Relaxed structures: amorphous Si68Ba16Al10P6 oxide

A learned potential made each cell by melting and quenching, and DFT then relaxed it at 0 K.

A cell of the glass, with its volume free (Al4Ba6O65P2Si24), relaxed in r2SCAN+rVV10:
101
Lattice="11.3885 0 0 0 11.3885 0 0 0 11.3885" pbc="T T T"
Si 0.216 3.741 0.027
Ba 3.635 9.631 0.054
O 10.087 7.218 0.194
Si 11.297 8.299 0.181
O 7.222 11.205 0.266
Al 7.621 9.488 0.435
O 1.323 7.609 0.627
O 0.865 5.032 0.769
O 4.994 6.298 0.784
O 3.974 3.865 0.909
O 6.297 8.563 1.024
O 9.172 1.431 1.127
Si 3.762 2.283 1.245
O 11.266 2.769 1.286
O 11.072 9.488 1.291
Si 8.104 0.341 1.517
Si 1.277 6.299 1.623
O 8.694 10.172 1.849
Ba 6.707 4.514 2.015
O 2.449 2.015 2.084
Si 9.889 2.579 2.114
O 5.036 1.821 2.208
O 2.747 6.034 2.216
O 9.019 3.88 2.344
Si 10.144 9.76 2.615
O 5.264 10.533 2.658
O 7.302 0.833 2.81
O 0.321 6.735 2.849
O 3.815 8.329 2.867
Si 5.722 0.656 3.097
O 9.803 8.373 3.382
Si 3.449 6.795 3.478
O 10.605 10.986 3.529
O 10.001 1.947 3.613
O 4.95 6.146 3.646
Si 5.01 9.192 3.562
Al 2.377 1.611 3.751
O 6.329 8.346 3.943
O 2.876 11.348 3.968
O 7.505 5.956 4.115
Si 10.835 7.304 4.101
O 5.881 3.556 4.432
Si 6.23 6.79 4.463
O 0.907 1.653 4.593
O 3.415 2.806 4.616
O 5.57 0.76 4.671
Si 10.851 0.923 4.666
O 2.581 6.697 4.785
O 10.472 6.081 5.029
O 0.262 8.451 5.046
Ba 8.744 4.046 5.148
O 4.45 9.567 5.051
P 4.689 3.329 5.29
Si 3.246 10.621 5.321
Ba 1.267 4.761 5.746
O 11.252 10.839 5.871
O 10.189 1.699 6.026
O 4.165 4.632 5.983
O 2.096 9.72 6.027
O 5.747 6.814 6.068
P 0.564 9.53 6.079
Si 5.346 0.792 6.284
O 3.839 0.156 6.511
O 5.078 2.414 6.499
Si 5.051 5.644 6.968
O 6.446 0.064 7.113
O 0.314 8.954 7.489
Si 10.613 2.221 7.553
O 10.062 3.801 7.608
O 0.871 2.448 7.666
O 6.13 4.734 7.673
O 3.929 6.349 7.933
Ba 4.963 9.152 7.894
O 2.321 4.37 8.36
O 1.398 6.825 8.647
O 10.126 1.272 8.693
Si 1.187 8.466 8.841
O 3.062 1.817 8.901
Si 1.849 2.862 8.894
Si 2.686 5.863 8.897
Al 6.284 3.755 9.124
O 2.598 9.121 9.068
Ba 7.859 0.697 9.184
Al 9.356 4.441 9.159
O 5.598 2.151 9.338
O 7.943 3.456 9.348
O 9.074 6.219 9.26
O 4.685 11.071 9.584
Si 4.341 1.227 9.732
O 5.358 7.919 10.091
O 0.151 8.825 10.059
O 5.435 4.648 10.317
O 1.329 3.039 10.421
O 10.378 4.16 10.521
O 3.044 5.753 10.469
Si 8.793 7.121 10.547
O 8.384 8.732 10.458
O 3.881 1.362 11.323
Si 4.288 5.111 11.29
O 7.473 6.49 11.342
Si 6.032 7.311 11.387

A cell of the glass, with its volume free (Al4Ba5O64P2Si24), relaxed in r2SCAN+rVV10:
99
Lattice="11.265 0 0 0 11.265 0 0 0 11.265" pbc="T T T"
O 10.972 6.708 0.055
Al 3.128 1.795 0.223
Si 5.227 10.631 0.158
O 4.429 9.238 0.404
O 6.822 7.049 0.572
Si 1.124 11.12 0.64
O 2.854 6.913 0.782
O 7.974 0.908 0.895
O 3.691 3.155 1.178
O 8.941 5.552 1.182
O 2.108 0.927 1.309
Si 3.675 8.15 1.305
Si 10.329 6.386 1.494
O 6.094 10.691 1.547
O 10.458 2.924 1.967
O 0.593 10.275 1.962
P 7.429 0.091 2.052
P 6.319 6.796 2.073
Ba 7.967 3.187 2.232
O 0.153 5.413 2.215
O 4.926 7.444 2.234
O 6.362 5.33 2.257
O 8.373 10.151 2.333
O 9.976 7.664 2.379
O 2.817 8.864 2.528
Si 3.294 3.028 2.72
Si 0.151 3.816 2.795
O 1.759 3.575 2.934
O 7.237 7.605 3.006
Al 8.667 8.595 2.992
Si 1.615 9.805 3.128
O 7.183 0.929 3.266
O 3.698 1.651 3.422
O 4.166 4.159 3.541
Ba 2.265 6.39 3.569
O 0.767 8.739 4.066
O 2.275 10.853 4.125
O 10.93 4.067 4.348
Si 3.308 0.715 4.706
O 8.74 5.552 4.711
O 9.364 8.909 4.726
O 5.968 5.455 4.845
Si 4.686 4.479 5.014
O 10.999 6.621 4.993
Si 10.915 8.247 5.115
O 4.747 11.221 5.094
O 7.255 10.256 5.25
Si 10.258 5.19 5.264
O 9.996 0.138 5.392
Si 7.39 5.527 5.595
O 3.424 5.224 5.679
Si 8.822 10.266 5.651
O 2.722 1.531 5.908
O 5.143 3.288 6.023
Si 6.089 11.185 5.954
O 6.793 1.378 6.249
O 7.567 4.054 6.298
O 7.292 6.808 6.581
O 11.057 8.696 6.612
Si 6.563 2.876 6.734
O 10.334 4.673 6.781
O 1.972 6.914 6.847
Si 9.969 0.63 7.005
O 9.438 2.179 7.028
Si 3.241 5.988 7.157
O 4.639 6.865 7.206
O 8.813 10.649 7.263
O 5.768 10.656 7.46
Si 6.144 6.922 7.762
Al 0.774 7.805 7.767
Si 10.047 3.472 7.868
Ba 3.578 2.25 8.057
O 10.958 0.494 8.217
O 3.15 4.929 8.331
O 6.45 3.009 8.385
O 6.286 8.315 8.546
O 6.451 5.591 8.631
O 0.019 3.036 8.789
O 8.811 4.024 8.787
O 11.074 6.733 8.768
O 1.57 8.869 8.787
Si 5.512 9.731 8.764
O 2.118 0.291 8.883
Si 7.261 4.278 9.115
O 3.951 9.691 9.066
Al 0.766 1.423 9.426
Si 2.373 10.062 9.411
O 8.703 6.556 10.031
Si 10.186 7.326 9.978
O 9.962 8.859 10.117
O 6.219 10.357 10.116
Ba 8.995 10.982 10.064
O 2.129 2.456 10.21
Ba 1.761 5.078 10.467
O 7.215 4.488 10.753
O 0.076 0.579 10.897
O 2.012 10.057 11.019
O 4.446 0.711 11.068
Si 7.885 5.918 11.247

A cell of the glass, with its volume free (Al3Ba6O66P3Si24), relaxed in r2SCAN+rVV10:
102
Lattice="11.4781 0 0 0 11.4781 0 0 0 11.4781" pbc="T T T"
O 10.812 7.54 0.037
O 0.79 5.389 0.19
O 9.627 3.682 0.409
O 9.729 9.957 0.578
O 3.273 4.508 0.687
O 5.469 7.668 0.697
Ba 5.405 3.523 0.832
Si 9.255 2.187 1.014
O 2.561 10.173 0.981
O 1.105 3.022 1.212
Si 1.786 4.488 1.17
Si 0.634 1.511 1.352
O 7.602 11.202 1.514
O 5.402 0.994 1.648
O 7.761 8.629 1.702
O 10.525 1.537 1.795
Si 8.681 9.97 1.785
O 7.959 2.471 1.9
Si 6.12 8.394 1.931
O 5.527 9.964 2.029
P 6.188 11.35 2.176
O 1.64 0.667 2.293
P 2.001 10.563 2.316
O 0.594 9.916 2.521
O 1.709 4.985 2.743
O 6.679 4.944 2.854
O 9.386 10.189 3.198
Al 7.637 3.544 3.267
O 6.003 7.769 3.415
O 2.861 10.323 3.523
O 6.521 11.447 3.717
O 9.134 4.092 3.89
Al 11.026 10.291 3.869
Al 6.261 6.144 4.048
Si 1.373 5.345 4.246
O 6.598 2.598 4.283
O 1.154 6.974 4.293
O 10.03 6.63 4.542
O 11.46 0.262 4.665
O 0.047 4.564 4.825
Si 9.953 5.011 4.846
O 4.743 5.782 4.802
Si 6.286 1.166 4.852
Si 11.317 7.451 5.148
O 11.031 8.998 5.064
O 2.2 1.769 5.198
Ba 7.811 9.252 5.222
O 4.764 0.937 5.355
O 7.381 6.428 5.432
O 2.388 5.009 5.474
Ba 3.402 8.846 5.526
Si 0.89 0.888 5.815
Si 3.965 4.922 5.865
O 7.33 0.754 6.037
Si 3.601 1.88 5.988
O 4.26 3.354 6.001
O 9.38 4.967 6.407
O 5.71 9.421 6.57
O 1.718 11.097 6.595
O 0.169 6.835 6.651
Si 8.184 6.046 6.769
O 0.175 1.795 6.893
O 4.281 5.583 7.339
O 8.605 9.932 7.446
O 3.328 1.435 7.544
Si 7.173 1.061 7.629
Ba 0.538 4.028 7.619
O 8.783 7.327 7.588
O 6.753 2.653 7.772
O 7.187 5.316 7.841
O 2.188 8.201 7.808
Si 2.666 11.454 7.867
Si 0.715 7.706 7.96
O 11.024 8.83 8.031
Si 5.46 10.069 8.012
O 3.817 10.35 8.014
Si 9.409 8.807 8.148
O 6.053 0.11 8.237
O 8.503 1.008 8.489
Si 6.758 3.982 8.64
P 4.02 5.201 8.857
O 2.751 4.446 8.956
O 5.26 4.208 9.25
O 10.75 0.268 9.328
O 0.616 6.732 9.314
O 5.71 9.179 9.314
O 1.924 11.407 9.3
O 10.083 2.912 9.38
Si 9.59 1.33 9.578
O 4.298 6.418 9.674
O 9.262 8.745 9.812
O 7.746 4.014 9.98
O 10.038 5.46 10.074
Ba 6.902 7.272 10.156
Si 0.576 11.301 10.155
Si 9.365 4.022 10.345
Ba 3.324 8.74 10.447
O 0.323 9.731 10.528
Si 11.361 6.258 10.685
Si 10.41 9.008 10.962
O 8.989 1.327 11.102
O 0.678 0.838 11.369

A cell of the glass, with its volume free (Al4Ba6O67P2Si25), relaxed in r2SCAN+rVV10:
104
Lattice="11.4426 0 0 0 11.4426 0 0 0 11.4426" pbc="T T T"
O 7.663 9.931 0.144
O 10.472 2.664 0.225
O 6.124 4.574 0.166
Si 7.625 5.383 0.214
O 2.949 9.178 0.289
O 6.903 6.865 0.361
O 10.354 7.471 0.444
O 0.303 0.228 0.595
O 3.808 6.656 0.584
Al 5.401 6.113 0.917
Si 3.003 7.912 1.241
Ba 3.316 0.165 1.278
O 1.477 7.284 1.304
O 6.121 0.497 1.375
Al 10.76 1.466 1.421
Si 6.804 10.523 1.432
O 8.319 4.896 1.559
Si 11.402 7.479 1.714
O 5.803 9.227 1.688
O 9.169 1.171 2.124
Ba 6.916 2.901 2.323
Ba 8.191 7.559 2.442
O 5.656 6.085 2.648
O 10.905 6.214 2.594
O 11.176 8.82 2.612
O 3.593 8.211 2.739
O 7.897 10.371 2.679
O 0.275 1.813 2.838
O 2.684 2.538 2.893
Si 4.993 8.973 3.094
Si 8.815 0.138 3.297
P 1.341 2.648 3.514
O 0.769 4.114 3.506
O 4.688 10.461 3.609
Si 11.164 5.287 3.878
O 10.174 10.93 3.872
O 5.976 8.087 4.059
Si 10.646 9.387 4.069
Si 5.747 6.259 4.265
O 7.96 0.914 4.439
O 9.679 4.791 4.373
O 5.42 4.572 4.507
O 9.428 8.497 4.554
O 7.401 6.248 4.807
O 1.33 2.232 5.032
O 0.375 6.172 5.065
O 0.369 9.486 5.213
Al 4.534 10.744 5.318
O 3.341 0.512 5.434
O 5.974 2.249 5.358
Si 8.677 5.46 5.472
O 4.61 6.661 5.461
Si 5.083 3.567 5.72
Si 7.012 1.053 5.785
O 3.971 9.128 5.77
O 6.16 11.104 5.934
Si 2.592 1.783 6.002
O 3.565 3.091 6.052
Ba 7.76 8.886 6.346
O 8.06 4.335 6.434
O 9.589 6.461 6.4
P 4.139 7.776 6.44
Si 11.236 6.38 6.567
Si 0.333 9.323 6.813
O 7.907 1.401 7.054
O 5.515 4.317 7.102
O 2.96 7.299 7.183
O 0.35 7.75 7.224
O 5.36 8.044 7.419
O 1.994 1.362 7.477
O 0.211 5.147 7.478
O 10.343 9.78 7.516
O 1.548 10.128 7.491
Si 7.021 4.686 7.639
O 7.091 6.278 7.966
O 3.874 11.149 8.317
Si 2.273 11.382 8.253
Al 7.478 2.025 8.643
O 5.793 1.539 8.671
Si 5.943 7.172 8.738
O 7.25 3.763 8.886
Si 0.345 4.694 9.053
Si 9.857 9.512 9.068
O 8.391 10.221 9.092
O 10.615 3.6 9.221
Si 4.874 0.455 9.421
O 9.606 7.939 9.377
O 1.86 4.501 9.458
O 4.82 6.356 9.455
O 6.752 8.322 9.517
O 11.011 1.088 9.595
Ba 4.284 3.724 9.636
Ba 2.378 7.342 9.655
O 1.761 11.28 9.791
O 8.606 1.836 9.928
O 11.324 6.057 9.91
O 5.839 10.695 9.923
Si 10.112 2.351 10.132
Si 7.132 9.786 10.066
O 10.964 9.973 10.133
Si 9.972 6.755 10.44
O 8.77 5.681 10.506
Si 0.285 11.388 10.455
O 4.05 1.212 10.55

A cell of the glass, with its volume free (Al4Ba5O66P2Si25), relaxed in r2SCAN+rVV10:
102
Lattice="11.6193 0 0 0 11.6193 0 0 0 11.6193" pbc="T T T"
O 7.735 0.256 0.178
O 5.852 3.693 0.299
Al 9.327 11.207 0.552
Si 0.212 0.898 0.787
O 0.74 10.972 0.846
Si 2.081 6.901 1.005
O 6.34 9.857 1.049
Si 2.046 10.052 1.101
O 10.273 0.89 1.159
O 1.676 8.481 1.171
O 0.777 5.865 1.298
O 8.128 5.3 1.366
Ba 8.048 2.687 1.546
O 8.972 9.857 1.602
O 3.368 6.522 1.835
O 7.316 7.675 1.777
O 0.97 1.825 1.881
Si 7.549 9.275 1.994
Ba 4.291 3.943 2.312
P 7.478 6.207 2.332
O 5.754 1.798 2.425
O 2.761 10.457 2.508
O 6.126 5.824 2.895
Ba 4.58 8.052 3.362
Si 0.918 1.513 3.501
O 8.458 6.476 3.543
O 7.166 9.585 3.562
O 2.509 1.248 3.827
Si 3.071 11.341 3.848
O 0.19 0.151 3.915
Si 5.63 1.17 3.871
O 9.584 4.026 3.923
O 4.674 11.42 3.965
O 11.006 6.245 4.052
O 7.074 0.528 4.338
O 0.297 2.801 4.28
Si 9.552 5.599 4.345
O 1.133 8.311 4.449
O 9.681 1.437 4.605
Si 10.345 2.858 4.8
Si 7.491 10.672 4.754
O 5.08 2.288 4.872
O 1.95 5.847 4.888
Si 0.643 6.798 4.872
O 2.548 10.439 5.097
O 9.101 10.574 5.227
Al 10.624 0.018 5.262
Si 1.3 9.51 5.562
O 4.207 7.021 5.663
O 9.083 5.634 5.873
Si 3.158 5.859 6.046
O 11.568 10.232 5.994
O 3.728 4.392 6.153
O 6.922 10.091 6.172
Al 4.811 3.051 6.395
O 10.277 3.279 6.386
O 0.13 6.961 6.415
Al 8.602 9.717 6.737
O 8.562 8.031 6.759
O 6.345 3.702 6.933
O 10.877 0.807 6.961
O 1.819 8.864 7.014
Si 8.708 6.509 7.154
O 2.425 6.34 7.498
Si 1.222 7.419 7.532
O 4.174 1.932 7.572
Si 10.31 2.18 7.576
Ba 5.379 8.272 7.587
O 7.201 6.113 7.719
Si 6.771 4.595 8.155
O 9.254 10.226 8.238
O 8.858 1.824 8.339
O 9.821 6.226 8.285
Ba 0.475 10.84 8.706
O 11.152 2.799 8.811
O 8.194 4.108 8.866
O 0.342 7.728 8.869
Si 3.462 1.775 8.972
O 1.984 2.447 8.974
O 4.028 9.341 9.256
O 3.128 0.206 9.354
O 5.674 4.583 9.358
Si 10.552 7.054 9.442
P 8.315 2.7 9.526
O 6.836 2.279 9.792
Si 9.036 9.734 9.76
Si 0.704 2.706 9.907
O 9.559 8.209 9.939
O 4.258 2.466 10.204
O 7.473 9.797 10.225
Si 3.916 10.615 10.161
Si 5.62 3.31 10.421
O 10.954 6.072 10.637
O 10.01 10.667 10.646
O 9.145 2.694 10.741
O 5.326 11.273 10.661
O 0.512 1.4 10.875
O 0.859 3.985 10.869
O 2.024 6.461 11.002
Si 0.692 5.525 11.307
Si 6.678 10.757 11.331
O 3.05 10.33 11.51

A cell of the glass, with its volume free (Al2Ba6O62P2Si24), relaxed in r2SCAN+rVV10:
96
Lattice="11.4389 0 0 0 11.4389 0 0 0 11.4389" pbc="T T T"
O 10.484 0.461 0.124
Si 8.27 3.548 0.119
O 9.824 3.073 0.42
O 8.346 5.142 0.601
Si 7.485 6.508 0.771
O 1.501 7.843 0.825
O 0.72 2.342 0.944
Si 2.304 2.302 0.934
Si 10.64 1.812 0.97
O 7.305 2.798 1.125
O 2.943 3.653 1.499
O 6.13 6.186 1.633
O 8.469 7.562 1.646
O 2.792 1.055 1.846
O 2.879 9.94 1.751
Si 2.505 8.335 1.929
O 4.025 7.708 1.983
Ba 6.052 9.646 2.079
O 5.962 0.633 2.333
O 10.193 1.49 2.514
Si 2.245 11.165 2.583
Si 4.969 6.578 2.723
O 0.63 11.115 2.723
O 4.91 3.016 3.039
Si 3.556 3.868 3.003
O 3.957 5.412 3.141
O 10.784 7.244 3.144
Si 9.187 7.577 3.125
Ba 8.952 3.957 3.29
O 1.811 8.236 3.387
Si 5.749 1.708 3.475
Si 11.093 0.662 3.604
O 8.964 9.127 3.628
O 11.304 4.128 3.875
O 5.747 7.208 3.971
O 2.477 3.438 4.11
O 8.449 6.529 4.064
O 2.786 11.141 4.117
Si 0.503 7.76 4.189
O 0.593 1.637 4.445
O 7.014 2.244 4.367
O 5.012 9.995 4.435
Si 0.925 3.246 4.604
O 10.08 11.307 4.582
O 4.777 1.067 4.685
Si 9.793 9.752 4.913
P 4.154 11.116 4.863
Al 6.948 6.473 5.022
O 11.223 8.994 4.989
O 6.811 4.742 5.072
O 1.074 6.743 5.306
Si 7.051 3.265 5.691
O 8.905 9.554 6.24
O 0.936 3.381 6.256
O 3.711 11.075 6.331
O 8.473 3.147 6.369
O 7.304 7.388 6.476
O 5.808 2.859 6.696
O 3.472 3.475 6.943
Si 1.472 6.93 6.873
O 2.74 7.922 7.111
Si 8.112 8.545 7.24
Si 1.975 3.941 7.347
O 5.217 5.229 7.366
O 1.9 5.513 7.499
P 4.881 3.788 7.577
O 0.141 7.43 7.628
Si 3.691 11.259 7.933
Ba 9.966 2.711 8.284
O 9.127 7.835 8.311
O 7.172 9.403 8.264
O 3.076 1.225 8.371
O 9.991 5.36 8.548
O 2.74 10.118 8.526
O 5.192 11.144 8.53
Si 3.146 8.526 8.581
Si 10.464 6.867 8.676
O 1.562 3.284 8.79
Ba 7.289 5.602 8.822
O 4.764 8.563 8.892
O 4.965 3.321 9.004
O 9.941 11.231 9.125
Si 5.854 9.761 9.174
Si 2.082 1.892 9.435
O 0.769 1.017 9.672
O 2.295 7.821 9.703
O 7.934 3.322 10.009
Si 11.149 11.298 10.14
O 10.889 7.392 10.159
Ba 8.883 9.268 10.603
O 0.38 9.912 10.594
Al 0.92 8.234 10.67
O 6.29 10.16 10.667
O 7.208 7.236 10.839
Ba 5.776 1.632 10.896
O 2.867 2.071 10.856
